Relaxed structures from a DFT study of interstitial Na at the extrinsic stacking fault on (111) in Ge (Fd-3m)

They can include metastable forms, forms that only their symmetry keeps from distorting, and reference structures, such as a clean host or a free molecule. Many lattices were held, and may come from another functional. Learned potentials proposed many of the starting structures, and made any amorphous part.

A periodic cell with the fault and a point defect at one site (168 Ge and 1 Na atoms, charge +1), relaxed in r2SCAN:
169
Lattice="12.0491 -6.9566 0 0 13.9131 0 0 0 22.9983" pbc="T T T"
Na 2.001 1.157 1.611
Ge 10.023 -3.469 2.433
Ge 8.056 0.004 2.43
Ge 12.033 0.019 2.431
Ge 6.039 3.487 2.434
Ge 10.031 3.454 2.431
Ge 4.031 6.976 2.43
Ge 8.006 6.96 2.43
Ge 2.007 10.416 2.434
Ge 6.032 10.412 2.43
Ge 4.133 -0.069 2.486
Ge 2.006 3.616 2.486
Ge 11.926 6.886 2.487
Ge 12.012 -4.617 3.291
Ge 6.115 -1.211 3.3
Ge 10.049 -1.157 3.266
Ge 4.049 2.339 3.289
Ge 8.029 2.311 3.267
Ge 12.043 2.326 3.267
Ge 9.947 5.743 3.301
Ge 6.016 5.799 3.267
Ge 2.008 5.903 3.3
Ge 4.022 9.283 3.267
Ge 8.035 9.268 3.266
Ge 2.006 12.713 3.291
Ge 12.043 -4.635 5.742
Ge 10.04 -1.158 5.724
Ge 4.02 2.321 5.741
Ge 8.034 2.317 5.724
Ge 12.047 2.317 5.724
Ge 6.024 5.799 5.724
Ge 4.017 9.274 5.724
Ge 8.03 9.274 5.723
Ge 2.007 12.748 5.742
Ge 6.033 -1.165 5.75
Ge 2.008 5.808 5.751
Ge 10.03 5.791 5.751
Ge 2.008 1.16 6.547
Ge 10.041 1.159 6.547
Ge 6.025 8.116 6.546
Ge 8.043 -2.324 6.556
Ge 12.046 -2.313 6.552
Ge 6.031 1.16 6.552
Ge 4.02 4.643 6.552
Ge 8.023 4.632 6.557
Ge 12.046 4.632 6.552
Ge 2.009 8.128 6.557
Ge 10.034 8.116 6.552
Ge 4.019 11.589 6.552
Ge 4.019 -2.32 9.03
Ge 8.037 -2.321 9.033
Ge 2.008 1.159 9.027
Ge 6.027 1.159 9.03
Ge 10.041 1.16 9.025
Ge 0 4.639 9.03
Ge 4.016 4.639 9.03
Ge 8.029 4.636 9.033
Ge 12.048 4.637 9.03
Ge 2.008 8.121 9.033
Ge 6.025 8.116 9.025
Ge 10.039 8.115 9.03
Ge 2.008 -1.16 9.844
Ge 6.026 -1.161 9.846
Ge 10.041 -1.158 9.847
Ge -0.001 2.318 9.844
Ge 4.016 2.318 9.844
Ge 8.034 2.317 9.847
Ge 12.046 2.318 9.847
Ge 2.008 5.799 9.846
Ge 6.023 5.799 9.847
Ge 10.038 5.796 9.846
Ge 4.018 9.275 9.847
Ge 8.031 9.273 9.847
Ge 8.033 -4.638 12.298
Ge 2.01 -1.159 12.297
Ge 6.027 -1.159 12.298
Ge 10.042 -1.156 12.298
Ge 0.001 2.32 12.297
Ge 4.019 2.32 12.297
Ge 8.036 2.319 12.298
Ge 2.01 5.799 12.298
Ge 6.026 5.8 12.298
Ge 10.042 5.798 12.298
Ge 0 9.275 12.298
Ge 4.02 9.275 12.298
Ge 6.025 -3.478 13.116
Ge 10.039 -3.476 13.11
Ge 0 0 13.113
Ge 4.018 0 13.113
Ge 8.033 0.001 13.116
Ge 2.009 3.479 13.113
Ge 6.027 3.48 13.11
Ge 10.042 3.479 13.117
Ge 0.001 6.957 13.116
Ge 4.017 6.956 13.116
Ge 8.034 6.957 13.116
Ge 2.009 10.433 13.11
Ge 12.048 -6.957 15.591
Ge 6.024 -3.478 15.594
Ge 10.035 -3.474 15.586
Ge 4.019 0 15.592
Ge 8.033 0.002 15.594
Ge 2.009 3.481 15.591
Ge 6.031 3.482 15.587
Ge 10.043 3.479 15.594
Ge 0 6.956 15.594
Ge 4.018 6.956 15.594
Ge 8.034 6.958 15.594
Ge 2.009 10.428 15.587
Ge 8.033 -4.636 16.411
Ge 12.044 -4.633 16.397
Ge 6.027 -1.159 16.413
Ge 10.041 -1.158 16.412
Ge 4.024 2.324 16.398
Ge 8.036 2.321 16.412
Ge 2.01 5.799 16.413
Ge 6.027 5.799 16.412
Ge 10.041 5.798 16.412
Ge 0.001 9.275 16.412
Ge 4.018 9.275 16.412
Ge 2.01 12.747 16.397
Ge 8.029 -4.635 18.868
Ge 12.027 -4.624 18.851
Ge 6.027 -1.16 18.87
Ge 10.038 -1.157 18.868
Ge 4.039 2.332 18.851
Ge 8.036 2.321 18.868
Ge 2.008 5.801 18.87
Ge 6.028 5.8 18.868
Ge 10.038 5.796 18.869
Ge 0 9.272 18.868
Ge 4.017 9.272 18.868
Ge 2.008 12.728 18.851
Ge 2.009 1.16 19.574
Ge 4.022 -2.323 19.683
Ge 8.034 -2.318 19.689
Ge 6.032 1.159 19.683
Ge 10.042 1.16 19.688
Ge -0.001 4.645 19.683
Ge 4.019 4.646 19.683
Ge 8.032 4.638 19.689
Ge 12.045 4.633 19.683
Ge 2.009 8.118 19.689
Ge 6.025 8.117 19.688
Ge 10.034 8.115 19.682
Ge 2.006 1.16 22.002
Ge 8.035 -2.319 22.147
Ge 12.035 -2.304 22.141
Ge 6.043 1.165 22.141
Ge 10.04 1.159 22.147
Ge 8.03 4.637 22.148
Ge 12.043 4.618 22.141
Ge 4.03 4.652 22.141
Ge 2.008 8.119 22.148
Ge 6.024 8.117 22.147
Ge 10.02 8.122 22.14
Ge 4.021 11.576 22.141
Ge 4.052 -0.021 22.944
Ge 2.008 3.522 22.944
Ge 12.009 6.934 22.943
Ge 6.033 -3.482 22.97
Ge 10.04 -3.477 22.972
Ge 8.04 -0.004 22.97
Ge 6.025 3.48 22.973
Ge 10.033 3.474 22.97
Ge 0.001 6.966 22.97
Ge 4.016 6.966 22.97
Ge 8.025 6.953 22.969
Ge 2.008 10.435 22.973

A periodic cell with the fault and a point defect at one site (168 Ge and 1 Na atoms, charge +1), relaxed in r2SCAN:
169
Lattice="12.0491 -6.9566 0 0 13.9131 0 0 0 22.9983" pbc="T T T"
Na 1.997 -1.152 0.795
Ge 6.025 -3.477 2.441
Ge 10.032 -3.472 2.443
Ge 8.039 0.006 2.443
Ge 2.008 3.481 2.44
Ge 6.031 3.484 2.443
Ge 10.039 3.48 2.44
Ge 0 6.95 2.443
Ge 4.015 6.949 2.443
Ge 8.024 6.963 2.442
Ge 12.009 -6.932 2.468
Ge 4.052 0.022 2.468
Ge 2.008 10.394 2.468
Ge 8.031 -4.635 3.265
Ge 12.044 -4.616 3.271
Ge 6.044 -1.163 3.271
Ge 10.041 -1.157 3.264
Ge 4.021 2.339 3.27
Ge 8.035 2.322 3.265
Ge 12.035 2.307 3.271
Ge 2.008 5.797 3.265
Ge 6.024 5.799 3.264
Ge 10.021 5.794 3.271
Ge 4.031 9.264 3.271
Ge 2.007 -1.157 3.406
Ge 8.031 -4.636 5.722
Ge 12.043 -4.631 5.728
Ge 6.031 -1.156 5.728
Ge 10.04 -1.158 5.722
Ge 4.021 2.325 5.727
Ge 8.034 2.321 5.723
Ge 12.047 2.313 5.728
Ge 2.008 5.797 5.722
Ge 6.024 5.798 5.722
Ge 10.033 5.8 5.728
Ge 4.017 9.27 5.728
Ge 2.007 -1.158 5.833
Ge 10.038 -5.794 6.546
Ge 8.036 -2.319 6.547
Ge 6.028 1.163 6.546
Ge 10.038 1.159 6.547
Ge -0.001 4.644 6.547
Ge 4.017 4.643 6.547
Ge 8.029 4.638 6.547
Ge 2.008 8.114 6.546
Ge 6.028 8.115 6.547
Ge 4.038 -2.33 6.563
Ge 2.008 1.187 6.563
Ge 12.027 4.627 6.563
Ge 10.041 -5.796 9.025
Ge 4.022 -2.321 9.039
Ge 8.034 -2.318 9.025
Ge 2.009 1.168 9.039
Ge 6.025 1.161 9.025
Ge 10.04 1.16 9.026
Ge 0 4.641 9.026
Ge 4.017 4.641 9.025
Ge 8.031 4.638 9.026
Ge 12.043 4.636 9.039
Ge 2.008 8.117 9.025
Ge 6.026 8.116 9.025
Ge 8.032 -4.637 9.843
Ge 12.045 -4.634 9.847
Ge 2.008 -1.159 9.843
Ge 6.029 -1.157 9.846
Ge 10.04 -1.159 9.843
Ge 4.02 2.323 9.846
Ge 8.032 2.32 9.843
Ge 2.008 5.798 9.843
Ge 6.024 5.798 9.843
Ge 10.036 5.8 9.846
Ge -0.001 9.271 9.847
Ge 4.017 9.272 9.846
Ge 8.034 -4.636 12.295
Ge 2.01 -1.158 12.296
Ge 6.028 -1.156 12.297
Ge 10.042 -1.158 12.295
Ge -0.001 2.321 12.298
Ge 4.02 2.321 12.297
Ge 8.035 2.321 12.295
Ge 2.009 5.798 12.295
Ge 6.026 5.799 12.295
Ge 10.041 5.8 12.297
Ge 0.002 9.275 12.298
Ge 4.017 9.275 12.297
Ge 6.024 -3.477 13.11
Ge 10.04 -3.476 13.113
Ge 0 0.001 13.113
Ge 4.017 0.001 13.113
Ge 8.035 0.002 13.113
Ge 2.009 3.478 13.11
Ge 6.027 3.481 13.113
Ge 10.042 3.48 13.11
Ge 0 6.956 13.113
Ge 4.017 6.956 13.113
Ge 8.031 6.959 13.113
Ge 2.009 10.435 13.113
Ge 6.022 -3.476 15.586
Ge 10.039 -3.476 15.591
Ge 0 0.001 15.591
Ge 4.017 0.001 15.591
Ge 8.035 0.002 15.591
Ge 2.009 3.476 15.586
Ge 6.027 3.48 15.59
Ge 10.044 3.481 15.586
Ge 0 6.955 15.591
Ge 4.017 6.955 15.591
Ge 8.031 6.959 15.59
Ge 2.009 10.435 15.591
Ge 8.029 -4.634 16.404
Ge 2.009 -1.158 16.41
Ge 6.027 -1.157 16.406
Ge 10.042 -1.158 16.411
Ge -0.001 2.321 16.406
Ge 4.019 2.321 16.406
Ge 8.039 2.323 16.404
Ge 2.009 5.793 16.404
Ge 6.026 5.798 16.411
Ge 10.04 5.8 16.406
Ge 0.001 9.275 16.406
Ge 4.017 9.274 16.406
Ge 8.022 -4.631 18.857
Ge 12.046 -4.631 18.862
Ge 2.008 -1.158 18.867
Ge 6.031 -1.159 18.862
Ge 10.041 -1.159 18.868
Ge 4.019 2.326 18.862
Ge 8.043 2.326 18.858
Ge 12.045 2.315 18.862
Ge 2.008 5.786 18.858
Ge 6.024 5.798 18.868
Ge 10.034 5.798 18.862
Ge 4.02 9.271 18.862
Ge 10.031 -5.79 19.658
Ge 4.021 -2.32 19.669
Ge 8.035 -2.317 19.687
Ge 12.048 -2.316 19.687
Ge 2.009 1.166 19.668
Ge 6.034 1.166 19.659
Ge 10.042 1.158 19.687
Ge 4.019 4.64 19.687
Ge 8.031 4.64 19.686
Ge 12.045 4.637 19.668
Ge 2.008 8.106 19.659
Ge 6.025 8.115 19.687
Ge 9.944 -5.741 22.109
Ge 4.05 -2.338 22.122
Ge 8.029 -2.309 22.145
Ge 12.042 -2.324 22.145
Ge 2.006 1.203 22.12
Ge 6.114 1.214 22.111
Ge 10.048 1.159 22.145
Ge 4.021 4.633 22.145
Ge 8.034 4.647 22.145
Ge 12.011 4.619 22.12
Ge 2.007 8.012 22.111
Ge 6.014 8.116 22.145
Ge 11.924 -6.883 22.924
Ge 4.135 0.071 22.926
Ge 2.007 10.299 22.926
Ge 6.04 -3.486 22.98
Ge 10.031 -3.453 22.982
Ge 8.056 -0.002 22.982
Ge 12.033 -0.018 22.983
Ge 2.008 3.499 22.979
Ge 6.033 3.503 22.983
Ge 10.024 3.471 22.979
Ge 4.031 6.94 22.982
Ge 8.006 6.954 22.982

A periodic cell with the fault and a point defect at one site (168 Ge and 1 Na atoms, charge +1), relaxed in r2SCAN:
169
Lattice="12.0491 -6.9566 0 0 13.9131 0 0 0 22.9983" pbc="T T T"
Na 4.028 2.326 0.794
Ge 10.034 -3.473 2.443
Ge -0.001 0 2.441
Ge 8.034 0 2.441
Ge 12.042 0.004 2.444
Ge 10.049 3.484 2.443
Ge 4.016 6.958 2.441
Ge 8.041 6.962 2.443
Ge 2.009 10.427 2.443
Ge 6.024 10.427 2.444
Ge 4.017 -0.042 2.468
Ge 1.972 3.5 2.468
Ge 6.065 3.502 2.469
Ge 8.033 -4.636 3.265
Ge 12.031 -4.642 3.271
Ge 6.04 -1.172 3.272
Ge 10.04 -1.158 3.266
Ge 8.054 2.314 3.272
Ge 2.004 5.817 3.271
Ge 6.031 5.819 3.272
Ge 10.044 5.8 3.266
Ge 0.001 9.276 3.265
Ge 4.017 9.274 3.266
Ge 1.995 12.741 3.271
Ge 4.018 2.32 3.406
Ge 8.031 -4.638 5.723
Ge 12.041 -4.635 5.728
Ge 6.024 -1.166 5.729
Ge 10.038 -1.159 5.723
Ge 8.039 2.321 5.729
Ge 12.048 2.319 5.723
Ge 2.002 5.802 5.728
Ge 6.029 5.803 5.729
Ge 10.041 5.798 5.723
Ge 4.015 9.274 5.723
Ge 2.005 12.747 5.728
Ge 4.016 2.319 5.833
Ge 8.035 -2.321 6.548
Ge 12.045 -2.317 6.547
Ge 10.044 1.158 6.548
Ge 8.035 4.64 6.547
Ge 12.046 4.636 6.548
Ge 2.007 8.12 6.548
Ge 6.024 8.121 6.548
Ge 10.037 8.115 6.548
Ge 4.016 11.591 6.547
Ge 1.986 1.148 6.563
Ge 6.046 1.147 6.564
Ge 4.016 4.664 6.564
Ge 8.032 -2.32 9.027
Ge 12.047 -2.318 9.026
Ge 2.001 1.156 9.039
Ge 6.029 1.156 9.04
Ge 10.041 1.159 9.026
Ge 4.015 4.644 9.04
Ge 8.031 4.638 9.026
Ge 12.046 4.637 9.026
Ge 2.006 8.117 9.026
Ge 6.023 8.118 9.026
Ge 10.038 8.115 9.026
Ge 4.014 11.593 9.026
Ge 12.042 -4.636 9.847
Ge 6.022 -1.165 9.847
Ge 10.038 -1.16 9.844
Ge 4.014 2.318 9.844
Ge 8.035 2.32 9.847
Ge 12.046 2.318 9.844
Ge 2.002 5.799 9.847
Ge 6.026 5.8 9.847
Ge 10.038 5.797 9.844
Ge 4.014 9.275 9.844
Ge 8.03 9.275 9.844
Ge 2.005 12.749 9.847
Ge 8.032 -4.637 12.296
Ge 12.046 -4.636 12.298
Ge 6.023 -1.161 12.298
Ge 10.039 -1.159 12.296
Ge 4.015 2.319 12.297
Ge 8.033 2.321 12.298
Ge 2.005 5.798 12.298
Ge 6.026 5.798 12.298
Ge 10.04 5.798 12.296
Ge -0.001 9.276 12.296
Ge 4.015 9.275 12.296
Ge 2.007 12.752 12.298
Ge 10.037 -3.477 13.114
Ge -0.001 0 13.111
Ge 4.014 -0.001 13.114
Ge 8.03 0 13.111
Ge 12.046 0.001 13.114
Ge 2.006 3.478 13.114
Ge 6.023 3.478 13.113
Ge 10.041 3.479 13.114
Ge 4.014 6.955 13.111
Ge 8.033 6.958 13.114
Ge 2.006 10.433 13.114
Ge 6.023 10.433 13.114
Ge 10.037 -3.477 15.591
Ge 0.002 0.002 15.587
Ge 4.015 -0.001 15.592
Ge 8.029 0.001 15.587
Ge 12.046 0.001 15.591
Ge 2.006 3.478 15.592
Ge 6.024 3.478 15.592
Ge 10.042 3.479 15.591
Ge 4.015 6.953 15.587
Ge 8.034 6.958 15.591
Ge 2.007 10.432 15.591
Ge 6.023 10.432 15.591
Ge 8.032 -4.637 16.412
Ge 12.047 -4.636 16.407
Ge 6.024 -1.161 16.407
Ge 10.036 -1.156 16.405
Ge 4.016 2.319 16.41
Ge 8.034 2.32 16.406
Ge 2.006 5.798 16.407
Ge 6.026 5.799 16.406
Ge 10.045 5.8 16.404
Ge -0.001 9.276 16.412
Ge 4.016 9.27 16.405
Ge 2.008 12.752 16.407
Ge 8.033 -4.637 18.868
Ge 12.043 -4.638 18.863
Ge 6.028 -1.165 18.863
Ge 10.03 -1.153 18.858
Ge 4.016 2.319 18.868
Ge 8.039 2.319 18.862
Ge 2.005 5.803 18.863
Ge 6.027 5.804 18.862
Ge 10.052 5.804 18.858
Ge 0 9.275 18.868
Ge 4.016 9.263 18.858
Ge 2.004 12.749 18.863
Ge 10.04 -5.796 19.687
Ge 8.033 -2.321 19.688
Ge 12.04 -2.313 19.66
Ge 2.004 1.157 19.67
Ge 6.03 1.158 19.668
Ge 10.043 1.161 19.687
Ge 4.017 4.644 19.668
Ge 8.043 4.644 19.658
Ge 2.006 8.117 19.687
Ge 6.027 8.118 19.687
Ge 0.001 11.593 19.687
Ge 4.017 11.583 19.659
Ge 10.045 -5.788 22.146
Ge 8.025 -2.32 22.146
Ge 11.959 -2.265 22.112
Ge 1.975 1.14 22.123
Ge 6.063 1.14 22.121
Ge 10.039 1.168 22.145
Ge 4.019 4.681 22.121
Ge 8.129 4.694 22.11
Ge 2.003 8.11 22.146
Ge 6.031 8.11 22.146
Ge 4.018 11.489 22.112
Ge 0.01 11.594 22.145
Ge 4.019 -0.137 22.926
Ge 1.891 3.549 22.926
Ge 6.151 3.551 22.925
Ge 10.018 -3.48 22.983
Ge 8.051 -0.009 22.981
Ge 12.041 0.024 22.983
Ge 10.068 3.475 22.983
Ge 12.035 6.949 22.981
Ge 4.018 6.977 22.98
Ge 8.044 6.982 22.983
Ge 1.994 10.417 22.983
Ge 6.041 10.416 22.984

A periodic cell with the fault and a point defect at one site (168 Ge and 1 Na atoms, charge +1), relaxed in r2SCAN:
169
Lattice="12.0491 -6.9566 0 0 13.9131 0 0 0 22.9983" pbc="T T T"
Ge 8.126 -0.053 0.03
Ge 4.017 -0.04 0.018
Ge 1.975 3.498 0.018
Ge 6.06 3.498 0.019
Ge 11.959 6.904 0.029
Ge 4.017 7.063 0.03
Ge 6.026 -3.479 2.454
Ge 10.039 -3.48 2.454
Ge 4.016 -0.005 2.471
Ge 8.042 -0.006 2.482
Ge 2.004 3.481 2.471
Ge 6.029 3.481 2.472
Ge 10.043 3.477 2.454
Ge 0 6.959 2.454
Ge 4.016 6.968 2.482
Ge 8.033 6.959 2.454
Ge 12.04 6.951 2.482
Ge 2.006 10.434 2.454
Ge 8.033 -4.637 3.273
Ge 12.043 -4.637 3.278
Ge 6.027 -1.165 3.278
Ge 10.052 -1.165 3.283
Ge 4.017 2.319 3.273
Ge 8.039 2.32 3.278
Ge 2.005 5.802 3.278
Ge 6.029 5.802 3.278
Ge 10.031 5.791 3.283
Ge 0 9.275 3.273
Ge 4.016 9.288 3.283
Ge 2.006 12.748 3.278
Ge 8.032 -4.638 5.729
Ge 12.047 -4.639 5.734
Ge 6.025 -1.16 5.734
Ge 10.044 -1.162 5.737
Ge 4.015 2.319 5.731
Ge 8.034 2.318 5.734
Ge 2.008 5.799 5.734
Ge 6.024 5.799 5.734
Ge 10.035 5.794 5.736
Ge -0.001 9.276 5.729
Ge 4.015 9.28 5.737
Ge 2.006 12.753 5.734
Ge 8.035 -2.32 6.55
Ge 2.008 1.159 6.549
Ge 6.025 1.16 6.549
Ge 10.043 1.158 6.55
Ge 4.017 4.638 6.549
Ge 12.047 4.637 6.55
Ge 2.008 8.119 6.55
Ge 6.025 8.119 6.55
Ge 10.039 8.115 6.55
Ge 4.016 -2.316 6.554
Ge 0.003 4.637 6.554
Ge 8.03 4.637 6.554
Ge 4.016 -2.318 9.031
Ge 8.034 -2.32 9.027
Ge 2.007 1.16 9.028
Ge 6.025 1.16 9.028
Ge 10.042 1.159 9.027
Ge 0 4.638 9.03
Ge 4.016 4.638 9.028
Ge 8.031 4.638 9.031
Ge 12.047 4.637 9.027
Ge 2.007 8.118 9.027
Ge 6.024 8.118 9.027
Ge 10.039 8.116 9.027
Ge 8.031 -4.638 9.846
Ge 12.046 -4.639 9.843
Ge 6.026 -1.16 9.843
Ge 10.04 -1.16 9.845
Ge 4.015 2.319 9.845
Ge 8.033 2.317 9.843
Ge 12.048 2.319 9.846
Ge 2.007 5.799 9.843
Ge 6.023 5.799 9.843
Ge 10.039 5.797 9.845
Ge 4.015 9.276 9.845
Ge 2.005 12.753 9.843
Ge 8.033 -4.637 12.297
Ge 12.045 -4.638 12.294
Ge 6.029 -1.162 12.294
Ge 10.041 -1.158 12.297
Ge 4.017 2.32 12.298
Ge 8.038 2.318 12.294
Ge 2.008 5.803 12.294
Ge 6.026 5.803 12.294
Ge 10.041 5.798 12.297
Ge 0 9.276 12.297
Ge 4.016 9.276 12.297
Ge 2.004 12.751 12.294
Ge 10.039 -3.477 13.115
Ge -0.001 0 13.115
Ge 4.016 -0.007 13.101
Ge 8.033 0 13.116
Ge 12.047 0.002 13.115
Ge 2.001 3.482 13.101
Ge 6.03 3.482 13.101
Ge 10.042 3.48 13.115
Ge 4.016 6.958 13.116
Ge 8.034 6.958 13.115
Ge 2.007 10.434 13.115
Ge 6.024 10.433 13.115
Ge 10.037 -3.476 15.593
Ge 4.016 -0.026 15.577
Ge 8.035 -0.001 15.594
Ge 12.045 0.003 15.593
Ge 1.986 3.492 15.577
Ge 6.047 3.492 15.577
Ge 10.045 3.48 15.593
Ge 4.016 6.96 15.595
Ge 8.036 6.96 15.593
Ge 12.046 6.955 15.594
Ge 2.007 10.431 15.594
Ge 6.025 10.431 15.593
Ge 4.017 2.32 16.304
Ge 8.033 -4.637 16.419
Ge 12.042 -4.639 16.412
Ge 6.03 -1.164 16.412
Ge 10.043 -1.159 16.418
Ge 8.041 2.318 16.412
Ge 2.007 5.805 16.413
Ge 6.027 5.805 16.412
Ge 10.04 5.797 16.418
Ge 0 9.276 16.419
Ge 4.017 9.278 16.418
Ge 2.003 12.749 16.412
Ge 4.016 2.319 18.73
Ge 8.032 -4.638 18.877
Ge 12.029 -4.632 18.869
Ge 6.029 -1.179 18.869
Ge 10.043 -1.16 18.876
Ge 8.052 2.325 18.869
Ge 1.993 5.811 18.869
Ge 6.039 5.811 18.869
Ge 10.039 5.796 18.876
Ge 0 9.275 18.877
Ge 4.016 9.278 18.876
Ge 2.003 12.734 18.869
Ge 4.017 -2.319 19.701
Ge 8.041 -2.323 19.698
Ge 1.972 1.138 19.67
Ge 6.063 1.138 19.671
Ge 10.049 1.155 19.698
Ge -0.001 4.639 19.701
Ge 8.034 4.639 19.701
Ge 12.042 4.634 19.698
Ge 4.017 4.682 19.671
Ge 2.009 8.125 19.698
Ge 6.024 8.125 19.698
Ge 10.034 8.112 19.698
Na 4.019 2.32 21.336
Ge 8.042 -2.342 22.157
Ge 12.034 -2.31 22.16
Ge 1.889 1.09 22.211
Ge 6.145 1.089 22.212
Ge 10.066 1.163 22.157
Ge 8.049 4.647 22.16
Ge 12.04 4.615 22.157
Ge 4.017 4.777 22.212
Ge 1.993 8.136 22.157
Ge 6.04 8.136 22.157
Ge 10.017 8.12 22.157
Ge 4.016 11.576 22.159
Ge 6.031 -3.471 22.995
Ge 10.045 -3.486 22.994
Ge 10.039 3.471 22.994
Ge 0.01 6.958 22.994
Ge 8.025 6.959 22.994
Ge 2.003 10.442 22.994

A periodic cell with the fault and a point defect at one site (168 Ge and 1 Na atoms, charge +1), relaxed in r2SCAN:
169
Lattice="12.0491 -6.9566 0 0 13.9131 0 0 0 22.9983" pbc="T T T"
Ge 6.015 -3.473 2.421
Ge 10.041 -3.476 2.429
Ge 0 -0.001 2.431
Ge 4.018 -0.002 2.429
Ge 8.032 0 2.429
Ge 2.007 3.481 2.429
Ge 6.034 3.484 2.421
Ge 10.038 3.477 2.429
Ge -0.001 6.945 2.421
Ge 4.016 6.956 2.429
Ge 8.03 6.955 2.429
Ge 2.01 10.433 2.429
Ge 8.024 -4.632 3.223
Ge 2.008 -1.159 3.246
Ge 6.026 -1.158 3.248
Ge 10.039 -1.159 3.248
Ge 0 2.318 3.245
Ge 4.025 2.324 3.223
Ge 8.033 2.317 3.248
Ge 2.01 5.797 3.248
Ge 6.024 5.799 3.248
Ge 10.042 5.798 3.245
Ge 0 9.265 3.223
Ge 4.016 9.274 3.248
Ge 7.965 -4.6 5.675
Ge 2.022 -1.169 5.705
Ge 6.02 -1.154 5.705
Ge 10.037 -1.166 5.705
Ge -0.001 2.335 5.704
Ge 8.039 2.319 5.705
Ge 4.083 2.357 5.675
Ge 2.01 5.79 5.705
Ge 6.028 5.803 5.705
Ge 10.026 5.789 5.705
Ge -0.001 9.197 5.675
Ge 4.009 9.275 5.705
Ge 9.95 -5.744 6.5
Ge 4.025 -2.324 6.539
Ge 8.025 -2.303 6.539
Ge 10.031 1.145 6.539
Ge 2.099 1.212 6.5
Ge 6.042 1.158 6.538
Ge 0 4.647 6.539
Ge 8.025 4.634 6.539
Ge 4.024 4.654 6.539
Ge 2.018 8.101 6.538
Ge 6.007 8.115 6.539
Ge 0 11.489 6.5
Na 0 -0.001 7.769
Ge 4.024 -2.323 9.017
Ge 8.025 -2.304 9.018
Ge 10.031 1.145 9.018
Ge 6.042 1.158 9.018
Ge 0 4.647 9.017
Ge 8.025 4.634 9.017
Ge 4.024 4.653 9.018
Ge 2.017 8.102 9.018
Ge 6.007 8.115 9.018
Ge 9.951 -5.745 9.053
Ge 2.097 1.211 9.053
Ge 0 11.491 9.053
Ge 12.048 -4.622 9.849
Ge 2.021 -1.168 9.849
Ge 10.027 5.789 9.849
Ge 4.008 9.275 9.85
Ge 7.966 -4.6 9.879
Ge 6.02 -1.154 9.85
Ge 10.037 -1.166 9.85
Ge 8.039 2.319 9.85
Ge 4.081 2.356 9.879
Ge 2.01 5.79 9.85
Ge 6.028 5.802 9.85
Ge -0.001 9.199 9.879
Ge 8.024 -4.632 12.326
Ge 2.008 -1.159 12.304
Ge 6.026 -1.158 12.303
Ge 10.039 -1.159 12.304
Ge 0 2.318 12.304
Ge 4.025 2.324 12.326
Ge 8.033 2.318 12.303
Ge 2.01 5.798 12.303
Ge 6.024 5.799 12.303
Ge 10.042 5.798 12.304
Ge 0 9.266 12.326
Ge 4.016 9.274 12.303
Ge 6.015 -3.473 13.134
Ge 10.041 -3.476 13.124
Ge 0 0 13.122
Ge 4.018 -0.001 13.124
Ge 8.032 0 13.126
Ge 2.008 3.481 13.124
Ge 6.033 3.483 13.134
Ge 10.038 3.477 13.124
Ge -0.001 6.946 13.134
Ge 4.016 6.957 13.126
Ge 8.03 6.955 13.124
Ge 2.01 10.434 13.124
Ge 12.048 -6.956 15.602
Ge 6.02 -3.476 15.61
Ge 10.04 -3.478 15.604
Ge 4.015 0 15.604
Ge 8.032 0 15.605
Ge 2.007 3.479 15.604
Ge 6.026 3.48 15.61
Ge 10.04 3.479 15.604
Ge -0.001 6.953 15.61
Ge 4.015 6.957 15.605
Ge 8.032 6.957 15.604
Ge 2.007 10.435 15.604
Ge 8.032 -4.637 16.423
Ge 2.007 -1.158 16.422
Ge 6.024 -1.157 16.425
Ge 10.039 -1.16 16.425
Ge 0 2.319 16.422
Ge 4.016 2.32 16.422
Ge 8.034 2.319 16.425
Ge 2.009 5.797 16.425
Ge 6.024 5.799 16.425
Ge 10.041 5.798 16.422
Ge 0 9.276 16.422
Ge 4.015 9.275 16.426
Ge 8.031 -4.638 18.88
Ge 12.048 -4.639 18.879
Ge 2.005 -1.158 18.879
Ge 6.023 -1.159 18.882
Ge 10.039 -1.159 18.882
Ge 4.015 2.319 18.88
Ge 8.032 2.319 18.882
Ge 12.048 2.319 18.88
Ge 2.007 5.797 18.882
Ge 6.023 5.798 18.882
Ge 10.04 5.798 18.879
Ge 4.015 9.275 18.882
Ge 10.04 -5.797 19.695
Ge 4.014 -2.317 19.692
Ge 8.032 -2.319 19.696
Ge 2.007 1.16 19.695
Ge 6.023 1.16 19.696
Ge 10.041 1.16 19.696
Ge -0.001 4.637 19.692
Ge 4.016 4.638 19.696
Ge 8.033 4.639 19.693
Ge 2.007 8.117 19.696
Ge 6.024 8.117 19.696
Ge -0.001 11.595 19.695
Ge 4.013 -2.317 22.149
Ge -0.001 4.634 22.149
Ge 8.035 4.639 22.149
Ge 10.04 -5.797 22.154
Ge 8.031 -2.319 22.154
Ge 2.007 1.159 22.153
Ge 6.024 1.16 22.154
Ge 10.04 1.159 22.154
Ge 4.016 4.638 22.154
Ge 2.007 8.115 22.154
Ge 6.023 8.116 22.154
Ge -0.001 11.594 22.153
Ge 6.02 -3.476 22.964
Ge 10.041 -3.478 22.968
Ge 0 0 22.97
Ge 4.016 0 22.968
Ge 8.032 0 22.969
Ge 2.008 3.478 22.968
Ge 6.028 3.481 22.964
Ge 10.041 3.479 22.969
Ge 0 6.952 22.964
Ge 4.016 6.957 22.969
Ge 8.033 6.957 22.968
Ge 2.008 10.435 22.969
